Relaxed structures from a DFT study of atomic Cl adsorbed on hydroxylated monoclinic HfO2(001), with 7.6 bridging OH per nm²

They can include metastable forms and reference structures, such as a clean host or a free molecule. Learned potentials proposed many of the starting structures, and made any amorphous part.

A slab (ClH16Hf32O72, net moment 1 μB), relaxed in r2SCAN+rVV10 with the first 36 atoms held:
121
Lattice="10.179 0 0 0 10.3684 0 0 0 28" pbc="T T F"
H 3.292 1.962 5
H 8.381 1.962 5.001
H 3.289 7.146 5
H 8.379 7.145 5
O 3.831 1.323 5.473
O 8.92 1.323 5.473
O 3.829 6.508 5.472
O 8.919 6.507 5.472
H 0.565 0.193 5.641
H 5.654 0.192 5.641
H 0.564 5.377 5.64
H 5.653 5.374 5.643
O 4.339 3.885 5.775
O 9.429 3.885 5.775
O 4.34 9.069 5.774
O 9.429 9.069 5.774
O 1.188 0.791 6.1
O 6.277 0.791 6.099
O 1.187 5.975 6.099
O 6.276 5.973 6.1
Hf 2.993 4.966 6.691
Hf 8.083 4.966 6.691
Hf 2.994 10.15 6.691
Hf 8.083 10.15 6.691
Hf 5.069 2.405 6.925
Hf 10.159 2.406 6.925
Hf 5.069 7.59 6.924
Hf 10.158 7.59 6.924
O 1.733 3.438 7.218
O 6.823 3.437 7.218
O 1.733 8.621 7.218
O 6.823 8.621 7.218
O 3.591 1.225 8.029
O 8.681 1.225 8.029
O 3.591 6.409 8.028
O 8.681 6.409 8.028
O 4.034 3.886 8.311
O 9.124 3.886 8.308
O 4.037 9.072 8.311
O 9.121 9.072 8.315
O 0.812 1.645 8.837
O 5.908 1.64 8.834
O 0.815 6.829 8.832
O 5.905 6.827 8.831
Hf 2.463 2.769 9.199
Hf 7.554 2.771 9.203
Hf 2.463 7.957 9.201
Hf 7.548 7.96 9.204
Hf 9.791 5.4 9.65
Hf 4.707 0.215 9.659
Hf 9.788 0.217 9.659
Hf 4.695 5.404 9.651
O 1.299 4.258 9.939
O 6.382 4.254 9.944
O 1.3 9.45 9.938
O 6.39 9.442 9.961
O 3.134 1.327 10.6
O 8.214 1.327 10.616
O 3.129 6.512 10.594
O 8.217 6.511 10.593
O 3.619 3.837 10.875
O 8.71 3.836 10.866
O 3.626 9.024 10.874
O 8.71 9.026 10.885
O 0.36 0.899 11.535
O 5.458 0.908 11.539
O 0.356 6.081 11.524
O 5.457 6.097 11.519
Hf 2.048 4.943 11.816
Hf 7.151 4.964 11.798
Hf 2.054 10.124 11.819
Hf 7.155 10.137 11.846
Hf 4.267 2.388 12.265
Hf 9.375 2.394 12.28
Hf 4.293 7.583 12.27
Hf 9.381 7.585 12.272
O 0.849 3.512 12.622
O 5.925 3.53 12.627
O 0.879 8.662 12.594
O 5.965 8.69 12.632
O 2.704 1.271 13.172
O 7.785 1.291 13.227
O 2.717 6.452 13.16
O 7.8 6.478 13.165
O 3.161 3.931 13.441
O 8.246 3.973 13.407
O 3.179 9.12 13.432
O 8.296 9.148 13.467
O 10.079 1.766 14.24
O 10.094 6.915 14.25
O 5.006 1.736 14.259
O 4.999 6.928 14.25
Hf 6.719 2.827 14.492
Hf 1.685 7.92 14.521
Hf 6.776 7.917 14.533
Hf 1.672 2.759 14.558
Hf 3.733 0.2 14.795
Hf 3.742 5.392 14.785
Hf 8.837 5.387 14.788
Hf 8.879 0.224 14.855
O 0.532 9.578 15.22
O 0.48 4.395 15.346
O 5.572 4.421 15.332
O 5.529 9.524 15.354
O 7.268 1.212 15.719
O 2.422 1.312 15.722
H 6.211 5.076 15.712
O 7.421 6.39 15.699
O 2.402 6.47 15.714
H 1.101 4.997 15.805
H 1.08 10.112 15.825
H 6.152 10.143 15.789
O 8.029 3.751 15.913
O 8.036 8.953 15.919
O 2.923 3.853 15.997
O 2.891 9.023 15.995
H 3.424 3.208 16.5
H 8.536 3.16 16.488
H 3.427 8.389 16.476
H 8.094 8.754 16.854
Cl 9.196 1.161 17.26

A slab (ClH16Hf32O72, net moment 1 μB), relaxed in r2SCAN+rVV10 with the first 36 atoms held:
121
Lattice="10.179 0 0 0 10.3684 0 0 0 28" pbc="T T F"
H 3.292 1.962 5
H 8.381 1.962 5.001
H 3.289 7.146 5
H 8.379 7.145 5
O 3.831 1.323 5.473
O 8.92 1.323 5.473
O 3.829 6.508 5.472
O 8.919 6.507 5.472
H 0.565 0.193 5.641
H 5.654 0.192 5.641
H 0.564 5.377 5.64
H 5.653 5.374 5.643
O 4.339 3.885 5.775
O 9.429 3.885 5.775
O 4.34 9.069 5.774
O 9.429 9.069 5.774
O 1.188 0.791 6.1
O 6.277 0.791 6.099
O 1.187 5.975 6.099
O 6.276 5.973 6.1
Hf 2.993 4.966 6.691
Hf 8.083 4.966 6.691
Hf 2.994 10.15 6.691
Hf 8.083 10.15 6.691
Hf 5.069 2.405 6.925
Hf 10.159 2.406 6.925
Hf 5.069 7.59 6.924
Hf 10.158 7.59 6.924
O 1.733 3.438 7.218
O 6.823 3.437 7.218
O 1.733 8.621 7.218
O 6.823 8.621 7.218
O 3.591 1.225 8.029
O 8.681 1.225 8.029
O 3.591 6.409 8.028
O 8.681 6.409 8.028
O 4.034 3.886 8.308
O 9.123 3.886 8.31
O 4.032 9.072 8.315
O 9.126 9.072 8.311
O 0.818 1.64 8.834
O 5.902 1.645 8.837
O 0.815 6.826 8.831
O 5.905 6.83 8.832
Hf 2.465 2.771 9.204
Hf 7.553 2.769 9.199
Hf 2.459 7.96 9.204
Hf 7.553 7.957 9.201
Hf 4.702 5.401 9.649
Hf 4.698 0.217 9.659
Hf 9.796 0.215 9.659
Hf 9.785 5.404 9.651
O 1.292 4.254 9.944
O 6.389 4.259 9.939
O 6.39 9.45 9.938
O 1.301 9.442 9.961
O 3.125 1.327 10.616
O 8.223 1.327 10.599
O 3.127 6.511 10.593
O 8.219 6.512 10.594
O 3.621 3.836 10.866
O 8.709 3.837 10.875
O 3.621 9.027 10.885
O 8.716 9.025 10.874
O 0.369 0.908 11.539
O 5.45 0.899 11.534
O 0.368 6.097 11.518
O 5.446 6.081 11.524
Hf 7.138 4.943 11.816
Hf 2.062 4.964 11.798
Hf 2.066 10.137 11.846
Hf 7.144 10.125 11.818
Hf 4.285 2.393 12.28
Hf 9.357 2.388 12.264
Hf 4.291 7.585 12.273
Hf 9.383 7.583 12.27
O 0.836 3.531 12.628
O 5.939 3.511 12.622
O 0.876 8.689 12.631
O 5.97 8.661 12.593
O 2.695 1.291 13.227
O 7.794 1.272 13.171
O 2.711 6.477 13.165
O 7.806 6.453 13.16
O 8.251 3.931 13.441
O 3.157 3.973 13.406
O 8.268 9.121 13.432
O 3.206 9.148 13.466
O 4.99 1.765 14.239
O 10.089 6.928 14.249
O 10.095 1.737 14.259
O 5.005 6.916 14.251
Hf 1.63 2.827 14.492
Hf 1.687 7.917 14.533
Hf 6.776 7.92 14.521
Hf 6.763 2.758 14.558
Hf 8.823 0.2 14.795
Hf 3.749 5.387 14.788
Hf 8.832 5.392 14.785
Hf 3.791 0.224 14.855
O 5.623 9.579 15.22
O 0.484 4.423 15.332
O 5.572 4.396 15.345
O 0.442 9.526 15.351
O 2.179 1.212 15.719
O 7.51 1.31 15.721
H 1.123 5.079 15.712
O 2.331 6.39 15.698
O 7.493 6.47 15.715
H 6.192 4.999 15.804
H 1.064 10.144 15.787
H 6.17 10.114 15.825
O 2.942 3.751 15.913
O 2.947 8.952 15.918
O 8.014 3.852 15.996
O 7.982 9.022 15.993
H 3.449 3.159 16.487
H 8.514 3.207 16.502
H 8.514 8.389 16.482
H 3.017 8.74 16.85
Cl 4.107 1.16 17.26
